Relaxed surfaces of VMo7Hg8O32 (P2)

Miller indices refer to the conventional cell with roughly a = 11.3 Å, b = 6.1 Å, c = 10.3 Å, beta = 112.3°. A slab's termination, or an adsorbate's site, needn't be the most stable one. Unless it was free, the lattice is the bulk crystal's, which may come from another functional.

A (112) slab (24 Hg, 21 Mo, 96 O and 3 V atoms, net moment 3 μB), relaxed in r2SCAN with the first 48 atoms held:
144
Lattice="12.8087 0 0 -2.5508 15.7972 0 0 0 24.0268" pbc="T T F"
O 11.103 2.009 10.534
O 4.683 1.998 10.597
O 3.447 9.856 10.567
O 9.884 9.853 10.591
O -0.106 6.606 11.132
O 6.271 6.652 11.126
O 5.045 14.438 11.131
O -1.372 14.489 11.123
O 3.384 6.903 11.324
O 9.818 6.908 11.308
O 8.557 14.799 11.294
O 2.262 14.765 11.36
Mo 11.07 5.854 11.839
O 2.396 12.104 11.821
V 3.462 13.648 11.76
Mo 9.803 13.74 11.829
O 3.624 4.233 11.932
O 10.042 4.219 11.881
Mo 4.655 5.869 11.851
O 8.776 12.106 11.869
Hg 8.619 0.146 12.025
Hg 2.239 0.176 12.031
Hg 8.009 4.144 12.02
Hg 0.971 8.077 12.045
Hg 7.354 8.128 11.994
Hg 6.746 12.038 12.027
Hg 0.379 12.05 12.02
Hg 1.607 4.12 12.09
Mo 4.962 2.417 12.25
Mo 11.338 2.4 12.196
O -0.415 4.035 12.188
O 5.98 4.061 12.183
Mo 3.659 10.327 12.208
Mo 10.118 10.308 12.235
O -1.659 11.932 12.173
O 4.725 11.952 12.184
O -0.207 1.35 12.706
O 6.225 1.354 12.735
O -1.46 9.243 12.8
O 4.929 9.3 12.773
O 9.72 1.631 12.903
O 3.307 1.653 12.923
O 2.039 9.564 12.939
O 8.452 9.562 12.912
O 3.56 14.139 13.372
O 4.912 6.317 13.492
O 11.305 6.285 13.488
O 10.035 14.163 13.482
O 0.11 5.622 7.298
O 6.463 5.634 7.28
O -1.229 13.551 7.262
O 5.116 13.559 7.313
O 2.835 2.239 7.943
O 9.211 2.276 7.929
O 1.558 10.145 7.938
O 7.898 10.131 7.958
O 0.032 2.542 8.054
O 6.41 2.559 8.087
O -1.239 10.441 8.076
O 5.183 10.444 8.221
O -1.032 7.838 8.644
O 5.399 7.86 8.627
Mo 1.289 1.613 8.744
Hg 10.337 3.76 8.735
Mo 0.021 9.501 8.746
O -2.327 15.742 8.657
O 4.067 15.769 8.71
Mo 7.685 1.636 8.756
Hg 3.935 3.736 8.762
Hg 3.378 7.844 8.814
Hg 9.749 7.816 8.828
V 6.523 9.417 8.78
Hg 2.633 11.65 8.769
Hg 9.026 11.607 8.762
Hg 8.453 15.733 8.818
Mo 0.26 6.033 8.923
Mo 6.604 6.065 8.901
O 1.333 7.704 8.911
O 7.718 7.734 8.927
Mo -1.067 13.926 8.894
Mo 5.35 13.951 8.936
O 0.021 15.607 8.921
O 6.42 15.632 8.897
Hg 2.047 15.73 8.874
O 0.261 12.945 9.421
O 6.674 12.95 9.423
O 1.54 5.016 9.498
O 7.928 5.093 9.469
O 4.983 5.248 9.617
O 11.41 5.246 9.601
O 3.695 13.147 9.623
O 10.125 13.106 9.594
O 6.509 9.922 10.324
O 1.378 2.073 10.4
O 7.802 2.098 10.41
O 0.12 9.95 10.407
O 8.216 6.207 13.633
O 1.828 6.207 13.684
O 0.563 14.087 13.669
O 7.013 14.076 13.661
O 11.034 3.019 14.436
O 9.75 10.923 14.442
O 3.324 10.967 14.443
O 4.653 2.967 14.456
O 1.778 3.129 14.519
O 8.101 3.217 14.598
O 0.39 11.119 14.631
O 6.81 11.127 14.619
O 8.339 0.541 15.142
V 3.123 2.109 15.102
Mo 9.407 2.217 15.139
Mo 8.116 10.119 15.144
Hg -0.062 0.452 15.228
O 1.968 0.525 15.156
Hg 6.306 0.453 15.234
Hg 5.009 8.348 15.23
O 7.04 8.448 15.152
O 0.637 8.458 15.213
Mo 1.715 10.141 15.167
Hg 5.663 4.505 15.295
Hg 12.058 4.537 15.3
Mo 8.316 6.642 15.295
Mo 1.913 6.67 15.34
Hg 11.414 8.334 15.262
Hg -1.999 12.414 15.312
Hg 4.381 12.475 15.272
Mo 0.63 14.569 15.319
Mo 7.089 14.551 15.312
O 10.708 0.412 15.381
O 4.283 0.46 15.408
O 2.984 8.335 15.41
O 9.387 8.3 15.401
O 3.173 5.746 16.03
O 9.576 5.695 15.962
O 8.323 13.611 16.027
O 1.948 13.719 16.015
O 0.366 6.007 16.126
O 6.773 6.005 16.094
O -0.869 13.876 16.141
O 5.518 13.93 16.089
O 3.009 2.702 16.578
O 9.575 2.608 16.768
O 8.305 10.513 16.77
O 1.906 10.564 16.785

A (112) slab (24 Hg, 21 Mo, 96 O and 3 V atoms, net moment 3 μB), relaxed in r2SCAN with the first 76 atoms held:
144
Lattice="12.8087 0 0 -2.5508 15.7972 0 0 0 24.0268" pbc="T T F"
O 0.11 5.622 6.048
O 6.463 5.634 6.03
O -1.229 13.551 6.012
O 5.116 13.559 6.063
O 2.835 2.239 6.693
O 9.211 2.276 6.679
O 1.558 10.145 6.688
O 7.898 10.131 6.708
O 0.032 2.542 6.804
O 6.41 2.559 6.837
O -1.239 10.441 6.826
O 5.183 10.444 6.971
O -1.032 7.838 7.394
O 5.399 7.86 7.377
O -2.327 15.742 7.407
Mo 1.289 1.613 7.494
Mo 7.685 1.636 7.506
Hg 3.935 3.736 7.512
Hg 10.337 3.76 7.485
V 6.523 9.417 7.53
Mo 0.021 9.501 7.496
Hg 2.633 11.65 7.519
Hg 9.026 11.607 7.512
O 4.067 15.769 7.46
Hg 3.378 7.844 7.564
Hg 9.749 7.816 7.578
Mo -1.067 13.926 7.644
O 6.42 15.632 7.647
Hg 2.047 15.73 7.624
Hg 8.453 15.733 7.568
Mo 0.26 6.033 7.673
Mo 6.604 6.065 7.651
O 1.333 7.704 7.661
O 7.718 7.734 7.677
Mo 5.35 13.951 7.686
O 0.021 15.607 7.671
O 1.54 5.016 8.248
O 7.928 5.093 8.219
O 0.261 12.945 8.171
O 6.674 12.95 8.173
O 10.125 13.106 8.344
O 4.983 5.248 8.367
O 11.41 5.246 8.351
O 3.695 13.147 8.373
O 1.378 2.073 9.15
O 6.509 9.922 9.074
O 7.802 2.098 9.16
O 0.12 9.95 9.157
O 4.683 1.998 9.347
O 11.103 2.009 9.284
O 3.447 9.856 9.317
O 9.884 9.853 9.341
O -0.106 6.606 9.882
O 6.271 6.652 9.876
O 5.045 14.438 9.881
O -1.372 14.489 9.873
O 8.557 14.799 10.044
O 3.384 6.903 10.074
O 9.818 6.908 10.058
O 2.262 14.765 10.11
V 3.462 13.648 10.51
O 10.042 4.219 10.631
Mo 4.655 5.869 10.601
Mo 11.07 5.854 10.589
O 2.396 12.104 10.571
O 8.776 12.106 10.619
Mo 9.803 13.74 10.579
O 3.624 4.233 10.682
Hg 7.354 8.128 10.744
Hg 8.619 0.146 10.775
Hg 2.239 0.176 10.781
Hg 1.607 4.12 10.84
Hg 8.009 4.144 10.77
Hg 0.971 8.077 10.795
Hg 6.746 12.038 10.777
Hg 0.379 12.05 10.77
O 5.965 4.057 10.947
O -1.671 11.934 10.941
Mo 4.915 2.434 11.005
Mo 11.313 2.409 10.953
O -0.429 4.035 10.952
Mo 3.633 10.333 10.967
Mo 10.09 10.313 10.992
O 4.713 11.957 10.953
O 12.55 1.347 11.508
O 6.14 1.354 11.552
O 11.306 9.243 11.578
O 4.884 9.302 11.562
O 3.263 1.697 11.672
O 9.701 1.657 11.65
O 2.03 9.58 11.69
O 8.442 9.582 11.668
O 3.547 14.167 12.112
O 4.893 6.307 12.25
O 11.298 6.282 12.244
O 10.032 14.167 12.233
O 1.816 6.218 12.437
O 8.202 6.218 12.385
O 0.553 14.105 12.421
O 7.001 14.09 12.411
O 4.605 3 13.23
O 11.004 3.039 13.206
O 9.728 10.938 13.216
O 3.299 10.984 13.213
O 1.734 3.134 13.287
O 8.078 3.23 13.353
O 0.376 11.13 13.387
O 6.795 11.136 13.38
O 1.948 0.537 13.916
O 8.319 0.554 13.894
V 3.095 2.131 13.878
Mo 9.383 2.233 13.905
O 7.026 8.457 13.907
Mo 8.1 10.132 13.916
Mo 1.698 10.154 13.935
Hg 6.284 0.474 13.996
Hg 12.726 0.467 13.986
Mo 8.302 6.654 14.048
Hg 11.398 8.345 14.017
Hg 4.994 8.361 13.989
O 0.623 8.468 13.965
Hg 4.364 12.491 14.031
O 10.686 0.431 14.137
Hg 5.64 4.521 14.063
Hg 12.041 4.55 14.062
Mo 1.899 6.682 14.093
Hg 10.798 12.427 14.073
Mo 0.615 14.589 14.072
Mo 7.072 14.567 14.063
O 4.258 0.487 14.168
O 2.968 8.349 14.167
O 9.371 8.314 14.158
O 9.563 5.709 14.717
O 3.157 5.757 14.786
O 8.307 13.629 14.781
O 1.941 13.749 14.768
O 5.504 13.945 14.842
O 0.355 6.019 14.882
O 6.764 6.016 14.853
O -0.875 13.884 14.898
O 2.967 2.717 15.353
O 9.532 2.618 15.536
O 8.27 10.519 15.545
O 1.87 10.571 15.556

A (112) slab (24 Hg, 21 Mo, 96 O and 3 V atoms, net moment 3 μB), relaxed in r2SCAN with the first 68 atoms held:
144
Lattice="12.8087 0 0 -2.5508 15.7972 0 0 0 24.0268" pbc="T T F"
O 9.575 2.608 6.009
O 8.305 10.513 6.007
O 1.906 10.564 5.992
O 3.009 2.702 6.199
O -0.869 13.876 6.636
O 3.173 5.746 6.747
O 0.366 6.007 6.651
O 6.773 6.005 6.683
O 8.323 13.611 6.749
O 5.518 13.93 6.687
O 9.576 5.695 6.815
O 1.948 13.719 6.762
O 10.708 0.412 7.396
O 4.283 0.46 7.369
Mo 1.913 6.67 7.437
O 2.984 8.335 7.367
O 9.387 8.3 7.376
Hg -0.062 0.452 7.549
Hg 6.306 0.453 7.543
Hg 5.663 4.505 7.482
Hg 12.058 4.537 7.476
Mo 8.316 6.642 7.482
Hg 5.009 8.348 7.546
Hg 11.414 8.334 7.515
Hg -1.999 12.414 7.465
Hg 4.381 12.475 7.505
Mo 0.63 14.569 7.458
Mo 7.089 14.551 7.465
O 1.968 0.525 7.621
O 8.339 0.541 7.635
Mo 9.407 2.217 7.638
O 7.04 8.448 7.624
O 0.637 8.458 7.564
Mo 1.715 10.141 7.61
Mo 8.116 10.119 7.632
V 3.123 2.109 7.675
O 0.39 11.119 8.146
O 8.101 3.217 8.179
O 6.81 11.127 8.158
O 4.653 2.967 8.321
O 11.034 3.019 8.341
O 1.778 3.129 8.258
O 9.75 10.923 8.335
O 3.324 10.967 8.334
O 1.828 6.207 9.093
O 8.216 6.207 9.144
O 0.563 14.087 9.108
O 7.013 14.076 9.116
O 4.912 6.317 9.284
O 11.305 6.285 9.289
O 10.035 14.163 9.295
O 3.56 14.139 9.405
O 2.039 9.564 9.838
O 9.72 1.631 9.874
O 3.307 1.653 9.854
O 8.452 9.562 9.864
O 6.225 1.354 10.042
O -1.46 9.243 9.977
O 4.929 9.3 10.004
O -0.207 1.35 10.071
Mo 4.962 2.417 10.527
Mo 10.118 10.308 10.542
Mo 11.338 2.4 10.581
O -0.415 4.035 10.589
O 5.98 4.061 10.594
Mo 3.659 10.327 10.568
O -1.659 11.932 10.604
O 4.725 11.952 10.593
Hg 0.985 8.075 10.745
Hg 0.397 12.044 10.748
Hg 8.646 0.129 10.754
Hg 2.247 0.174 10.751
Hg 1.618 4.13 10.752
Hg 8.021 4.152 10.77
Hg 7.363 8.101 10.772
Hg 6.764 11.999 10.785
O 3.649 4.227 10.874
O 10.06 4.216 10.923
Mo 11.115 5.842 10.948
Mo 4.695 5.857 10.934
O 2.427 12.084 10.927
O 8.801 12.102 10.932
V 3.557 13.605 10.944
Mo 9.838 13.728 10.954
O 3.453 6.9 11.513
O 9.883 6.897 11.527
O 2.262 14.692 11.512
O 8.61 14.789 11.535
O -0.072 6.575 11.64
O 6.308 6.585 11.648
O 5.057 14.411 11.625
O -1.348 14.471 11.649
O 4.706 1.993 12.182
O 11.117 1.986 12.239
O 3.461 9.863 12.214
O 9.898 9.86 12.192
O 1.389 2.065 12.391
O 7.825 2.086 12.372
O 0.126 9.944 12.379
O 6.608 9.938 12.465
O 5.018 5.199 13.197
O 11.449 5.218 13.209
O 10.173 13.098 13.193
O 3.694 13.15 13.2
O 1.568 5.018 13.312
O 6.646 12.907 13.347
O 7.95 5.102 13.38
O 0.294 12.921 13.358
O 0.042 15.599 13.845
Mo 0.275 6.019 13.893
Mo 6.597 6.048 13.912
O 1.329 7.703 13.886
O 7.731 7.739 13.899
Hg 9.768 7.804 13.949
Mo -1.023 13.913 13.891
Mo 5.349 13.929 13.872
O 6.436 15.602 13.876
Hg 2.069 15.713 13.9
Mo 1.292 1.598 14.046
Mo 7.712 1.613 14.024
Hg 3.946 3.702 14.043
O 5.39 7.847 14.041
Hg 3.368 7.86 13.954
V 6.613 9.376 13.988
Mo 0.032 9.488 14.037
Hg 2.653 11.631 14.027
Hg 9.057 11.63 14.025
Hg 8.47 15.707 13.967
Hg 10.373 3.727 14.06
O -1.019 7.813 14.134
O -2.308 15.728 14.137
O 4.091 15.749 14.074
O 0.035 2.533 14.732
O 6.443 2.538 14.703
O -1.238 10.409 14.718
O 5.171 10.008 14.828
O 1.564 10.134 14.847
O 7.865 10.236 14.85
O 2.833 2.217 14.859
O 9.242 2.241 14.852
O 0.149 5.618 15.522
O 6.447 5.658 15.54
O -1.173 13.548 15.526
O 5.169 13.538 15.501

A (112) slab with F added as an adsorbate (1 F, 24 Hg, 21 Mo, 96 O and 3 V atoms, net moment 2 μB), relaxed in r2SCAN with the first 76 atoms held:
145
Lattice="12.8087 0 0 -2.5508 15.7972 0 0 0 24.0268" pbc="T T F"
O 0.11 5.622 6.048
O 6.463 5.634 6.03
O -1.229 13.551 6.012
O 5.116 13.559 6.063
O 2.835 2.239 6.693
O 9.211 2.276 6.679
O 1.558 10.145 6.688
O 7.898 10.131 6.708
O 0.032 2.542 6.804
O 6.41 2.559 6.837
O -1.239 10.441 6.826
O 5.183 10.444 6.971
O -1.032 7.838 7.394
O 5.399 7.86 7.377
O -2.327 15.742 7.407
Mo 1.289 1.613 7.494
Mo 7.685 1.636 7.506
Hg 3.935 3.736 7.512
Hg 10.337 3.76 7.485
V 6.523 9.417 7.53
Mo 0.021 9.501 7.496
Hg 2.633 11.65 7.519
Hg 9.026 11.607 7.512
O 4.067 15.769 7.46
Hg 3.378 7.844 7.564
Hg 9.749 7.816 7.578
Mo -1.067 13.926 7.644
O 6.42 15.632 7.647
Hg 2.047 15.73 7.624
Hg 8.453 15.733 7.568
Mo 0.26 6.033 7.673
Mo 6.604 6.065 7.651
O 1.333 7.704 7.661
O 7.718 7.734 7.677
Mo 5.35 13.951 7.686
O 0.021 15.607 7.671
O 1.54 5.016 8.248
O 7.928 5.093 8.219
O 0.261 12.945 8.171
O 6.674 12.95 8.173
O 10.125 13.106 8.344
O 4.983 5.248 8.367
O 11.41 5.246 8.351
O 3.695 13.147 8.373
O 1.378 2.073 9.15
O 6.509 9.922 9.074
O 7.802 2.098 9.16
O 0.12 9.95 9.157
O 4.683 1.998 9.347
O 11.103 2.009 9.284
O 3.447 9.856 9.317
O 9.884 9.853 9.341
O -0.106 6.606 9.882
O 6.271 6.652 9.876
O 5.045 14.438 9.881
O -1.372 14.489 9.873
O 8.557 14.799 10.044
O 3.384 6.903 10.074
O 9.818 6.908 10.058
O 2.262 14.765 10.11
V 3.462 13.648 10.51
O 10.042 4.219 10.631
Mo 4.655 5.869 10.601
Mo 11.07 5.854 10.589
O 2.396 12.104 10.571
O 8.776 12.106 10.619
Mo 9.803 13.74 10.579
O 3.624 4.233 10.682
Hg 7.354 8.128 10.744
Hg 8.619 0.146 10.775
Hg 2.239 0.176 10.781
Hg 1.607 4.12 10.84
Hg 8.009 4.144 10.77
Hg 0.971 8.077 10.795
Hg 6.746 12.038 10.777
Hg 0.379 12.05 10.77
O 5.959 4.062 10.948
O -1.676 11.929 10.948
O 4.737 11.87 10.9
Mo 11.307 2.412 10.954
Mo 4.89 2.461 10.985
O -0.423 4.039 10.97
Mo 3.639 10.317 10.966
Mo 10.09 10.315 10.99
O 12.559 1.376 11.537
O 6.129 1.435 11.598
O 4.85 9.229 11.567
O 11.297 9.238 11.582
O 9.705 1.659 11.652
O 2.002 9.576 11.696
O 8.437 9.576 11.672
O 3.276 1.681 11.754
O 3.736 14.031 12.148
O 11.288 6.286 12.246
O 10.057 14.182 12.231
O 4.881 6.273 12.263
O 8.196 6.192 12.411
O 0.415 14.007 12.424
O 7.111 14.062 12.417
O 1.789 6.151 12.476
O 10.97 3.063 13.217
O 3.312 10.932 13.208
O 9.713 10.916 13.218
O 4.501 3.087 13.256
O 8.039 3.189 13.374
O 0.373 11.136 13.429
O 6.779 11.12 13.381
O 1.769 3.015 13.452
Hg 6.403 0.086 13.644
O 4.316 0.331 13.836
O 8.426 0.492 13.873
V 3.364 1.903 13.916
Mo 9.369 2.209 13.908
O 7.02 8.435 13.9
Mo 1.702 10.144 13.925
Mo 8.084 10.113 13.91
Hg -0.044 0.445 14.017
Hg 4.983 8.348 13.969
Hg 11.398 8.355 14.01
O 0.618 8.456 13.953
Hg 4.437 12.443 13.963
O 2.008 0.56 14.052
Hg 5.64 4.556 14.107
Hg 11.928 4.614 14.099
Mo 8.312 6.65 14.065
Mo 1.873 6.667 14.116
Hg 10.728 12.427 14.092
Mo 0.551 14.504 14.056
Mo 7.159 14.537 14.065
O 10.753 0.43 14.156
O 2.959 8.306 14.163
O 9.37 8.302 14.16
O 1.996 3.122 14.72
O 9.576 5.705 14.736
O 3.111 5.717 14.832
O 8.416 13.63 14.805
O 1.869 13.677 14.76
O 5.596 13.895 14.814
O 0.315 6.038 14.908
O 6.784 6.014 14.906
O -0.957 13.907 14.919
O 9.522 2.582 15.543
O 8.259 10.495 15.54
F 4.057 2.076 15.551
O 1.902 10.519 15.554

A (112) slab with F added as an adsorbate (1 F, 24 Hg, 21 Mo, 96 O and 3 V atoms, net moment 2 μB), relaxed in r2SCAN with the first 76 atoms held:
145
Lattice="12.8087 0 0 -2.5508 15.7972 0 0 0 24.0268" pbc="T T F"
O 0.11 5.622 6.048
O 6.463 5.634 6.03
O -1.229 13.551 6.012
O 5.116 13.559 6.063
O 2.835 2.239 6.693
O 9.211 2.276 6.679
O 1.558 10.145 6.688
O 7.898 10.131 6.708
O 0.032 2.542 6.804
O 6.41 2.559 6.837
O -1.239 10.441 6.826
O 5.183 10.444 6.971
O -1.032 7.838 7.394
O 5.399 7.86 7.377
O -2.327 15.742 7.407
Mo 1.289 1.613 7.494
Mo 7.685 1.636 7.506
Hg 3.935 3.736 7.512
Hg 10.337 3.76 7.485
V 6.523 9.417 7.53
Mo 0.021 9.501 7.496
Hg 2.633 11.65 7.519
Hg 9.026 11.607 7.512
O 4.067 15.769 7.46
Hg 3.378 7.844 7.564
Hg 9.749 7.816 7.578
Mo -1.067 13.926 7.644
O 6.42 15.632 7.647
Hg 2.047 15.73 7.624
Hg 8.453 15.733 7.568
Mo 0.26 6.033 7.673
Mo 6.604 6.065 7.651
O 1.333 7.704 7.661
O 7.718 7.734 7.677
Mo 5.35 13.951 7.686
O 0.021 15.607 7.671
O 1.54 5.016 8.248
O 7.928 5.093 8.219
O 0.261 12.945 8.171
O 6.674 12.95 8.173
O 10.125 13.106 8.344
O 4.983 5.248 8.367
O 11.41 5.246 8.351
O 3.695 13.147 8.373
O 1.378 2.073 9.15
O 6.509 9.922 9.074
O 7.802 2.098 9.16
O 0.12 9.95 9.157
O 4.683 1.998 9.347
O 11.103 2.009 9.284
O 3.447 9.856 9.317
O 9.884 9.853 9.341
O -0.106 6.606 9.882
O 6.271 6.652 9.876
O 5.045 14.438 9.881
O -1.372 14.489 9.873
O 8.557 14.799 10.044
O 3.384 6.903 10.074
O 9.818 6.908 10.058
O 2.262 14.765 10.11
V 3.462 13.648 10.51
O 10.042 4.219 10.631
Mo 4.655 5.869 10.601
Mo 11.07 5.854 10.589
O 2.396 12.104 10.571
O 8.776 12.106 10.619
Mo 9.803 13.74 10.579
O 3.624 4.233 10.682
Hg 7.354 8.128 10.744
Hg 8.619 0.146 10.775
Hg 2.239 0.176 10.781
Hg 1.607 4.12 10.84
Hg 8.009 4.144 10.77
Hg 0.971 8.077 10.795
Hg 6.746 12.038 10.777
Hg 0.379 12.05 10.77
O 5.971 4.056 10.868
O -1.673 11.931 10.947
O 4.736 11.872 10.892
Mo 11.325 2.404 10.951
Mo 4.919 2.516 10.959
O -0.419 4.042 10.977
Mo 3.641 10.317 10.966
Mo 10.087 10.319 10.99
O -0.215 1.375 11.51
O 6.047 1.416 11.635
O 9.738 1.632 11.644
O 4.853 9.231 11.565
O 11.293 9.244 11.585
O 3.186 1.762 11.716
O 2 9.577 11.695
O 8.428 9.579 11.667
O 3.737 14.048 12.139
O 4.887 6.27 12.242
O 11.277 6.291 12.245
O 10.062 14.17 12.231
O 8.167 6.178 12.417
O 7.12 14.045 12.42
O 1.804 6.094 12.536
O 0.501 14.079 12.477
O 11.015 3.014 13.228
O 3.323 10.944 13.192
O 9.677 10.916 13.195
O 4.505 3.099 13.314
O 8.102 3.175 13.272
O 6.749 11.133 13.369
O 0.4 11.169 13.429
V 3.379 1.958 13.583
Hg 6.382 0.126 13.787
O 8.437 0.481 13.832
O 1.719 3.087 13.794
Mo 9.394 2.181 13.887
Hg 4.968 8.283 13.948
O 7.009 8.425 13.87
Mo 8.043 10.108 13.882
Mo 1.722 10.164 13.925
Hg 4.424 12.472 13.945
Hg -0.061 0.419 14.023
O 1.963 0.484 14.025
O 4.298 0.513 13.985
Hg 11.401 8.368 14.015
O 0.614 8.498 13.974
Hg 11.924 4.605 14.092
Mo 8.338 6.667 14.059
O 2.944 8.305 14.147
O 9.374 8.303 14.147
Hg 10.727 12.367 14.102
Mo 7.151 14.532 14.065
Mo 0.501 14.553 14.124
O 10.743 0.428 14.168
Mo 1.81 6.691 14.157
O 9.571 5.676 14.721
O 8.41 13.639 14.82
O 1.937 13.947 14.847
O 5.584 13.91 14.82
O 2.367 2.955 14.918
O 0.175 6.132 14.884
O 2.938 5.761 15.024
O 6.828 6.101 14.995
O -0.878 13.73 14.981
Hg 6.49 4.14 15.134
F 6.114 2.23 15.463
O 9.459 2.603 15.52
O 8.239 10.481 15.513
O 1.94 10.554 15.55

A (112) slab with F added as an adsorbate (1 F, 24 Hg, 21 Mo, 96 O and 3 V atoms, net moment 2 μB), relaxed in r2SCAN with the first 68 atoms held:
145
Lattice="12.8087 0 0 -2.5508 15.7972 0 0 0 24.0268" pbc="T T F"
O 9.575 2.608 6.009
O 8.305 10.513 6.007
O 1.906 10.564 5.992
O 3.009 2.702 6.199
O -0.869 13.876 6.636
O 3.173 5.746 6.747
O 0.366 6.007 6.651
O 6.773 6.005 6.683
O 8.323 13.611 6.749
O 5.518 13.93 6.687
O 9.576 5.695 6.815
O 1.948 13.719 6.762
O 10.708 0.412 7.396
O 4.283 0.46 7.369
Mo 1.913 6.67 7.437
O 2.984 8.335 7.367
O 9.387 8.3 7.376
Hg -0.062 0.452 7.549
Hg 6.306 0.453 7.543
Hg 5.663 4.505 7.482
Hg 12.058 4.537 7.476
Mo 8.316 6.642 7.482
Hg 5.009 8.348 7.546
Hg 11.414 8.334 7.515
Hg -1.999 12.414 7.465
Hg 4.381 12.475 7.505
Mo 0.63 14.569 7.458
Mo 7.089 14.551 7.465
O 1.968 0.525 7.621
O 8.339 0.541 7.635
Mo 9.407 2.217 7.638
O 7.04 8.448 7.624
O 0.637 8.458 7.564
Mo 1.715 10.141 7.61
Mo 8.116 10.119 7.632
V 3.123 2.109 7.675
O 0.39 11.119 8.146
O 8.101 3.217 8.179
O 6.81 11.127 8.158
O 4.653 2.967 8.321
O 11.034 3.019 8.341
O 1.778 3.129 8.258
O 9.75 10.923 8.335
O 3.324 10.967 8.334
O 1.828 6.207 9.093
O 8.216 6.207 9.144
O 0.563 14.087 9.108
O 7.013 14.076 9.116
O 4.912 6.317 9.284
O 11.305 6.285 9.289
O 10.035 14.163 9.295
O 3.56 14.139 9.405
O 2.039 9.564 9.838
O 9.72 1.631 9.874
O 3.307 1.653 9.854
O 8.452 9.562 9.864
O 6.225 1.354 10.042
O -1.46 9.243 9.977
O 4.929 9.3 10.004
O -0.207 1.35 10.071
Mo 4.962 2.417 10.527
Mo 10.118 10.308 10.542
Mo 11.338 2.4 10.581
O -0.415 4.035 10.589
O 5.98 4.061 10.594
Mo 3.659 10.327 10.568
O -1.659 11.932 10.604
O 4.725 11.952 10.593
Hg 8.656 0.128 10.747
Hg 2.239 0.184 10.738
Hg 8.03 4.091 10.69
Hg 1.611 4.168 10.772
Hg 7.365 8.1 10.762
Hg 0.395 11.995 10.792
Hg 6.76 12.013 10.784
O 3.651 4.249 10.89
O 10.059 4.176 10.876
Mo 11.105 5.818 10.934
Mo 4.683 5.864 10.93
Hg 0.909 8.18 10.875
O 2.425 12.084 10.934
O 8.796 12.103 10.933
V 3.552 13.61 10.948
Mo 9.83 13.736 10.954
O 9.827 6.839 11.501
O 3.456 6.915 11.5
O 2.274 14.711 11.504
O 8.594 14.792 11.521
O -0.101 6.534 11.608
O 5.077 14.412 11.61
O -1.362 14.503 11.639
O 6.287 6.634 11.714
O 4.704 2.016 12.187
O 11.118 1.974 12.238
O 3.503 9.87 12.221
O 9.869 9.854 12.186
O 1.375 2.089 12.393
O 7.843 2.065 12.371
O 0.203 9.815 12.597
O 6.513 9.931 12.682
O 3.684 13.21 13.14
O 5 5.242 13.245
O 11.418 5.159 13.18
O 10.187 13.157 13.177
O 7.929 4.883 13.318
O 1.542 4.977 13.27
O 6.634 12.87 13.347
O 0.307 12.985 13.302
Mo 6.676 5.929 13.834
O 1.286 7.645 13.754
O 7.762 7.641 13.803
Mo 5.36 13.932 13.838
O 0.046 15.651 13.831
Mo 0.24 5.991 13.868
Hg 9.818 7.692 13.871
Mo -1.002 13.965 13.871
O 6.442 15.587 13.856
Hg 2.071 15.749 13.904
Mo 1.27 1.629 14.046
Mo 7.7 1.622 14.028
O -1.031 7.736 13.974
Hg 3.236 7.854 13.955
Hg 2.585 11.751 13.98
Hg 8.472 15.704 13.958
Hg 3.899 3.733 14.06
Hg 10.394 3.668 14.077
V 6.899 9.266 14.094
Hg 9.221 11.632 14.062
O -2.308 15.75 14.136
O 4.088 15.773 14.094
O 5.247 7.914 14.3
Mo 0.001 9.493 14.331
O -0.005 2.544 14.729
O 6.439 2.587 14.673
O -1.349 10.479 14.721
O 9.23 2.208 14.881
O 2.798 2.253 14.884
O 8.07 10.195 14.896
O 1.604 10.303 14.888
O 5.509 9.011 15.224
O 0.133 5.573 15.49
O 6.581 5.682 15.493
O 5.124 13.529 15.459
O -1.136 13.573 15.501
F 0.213 8.59 16.011
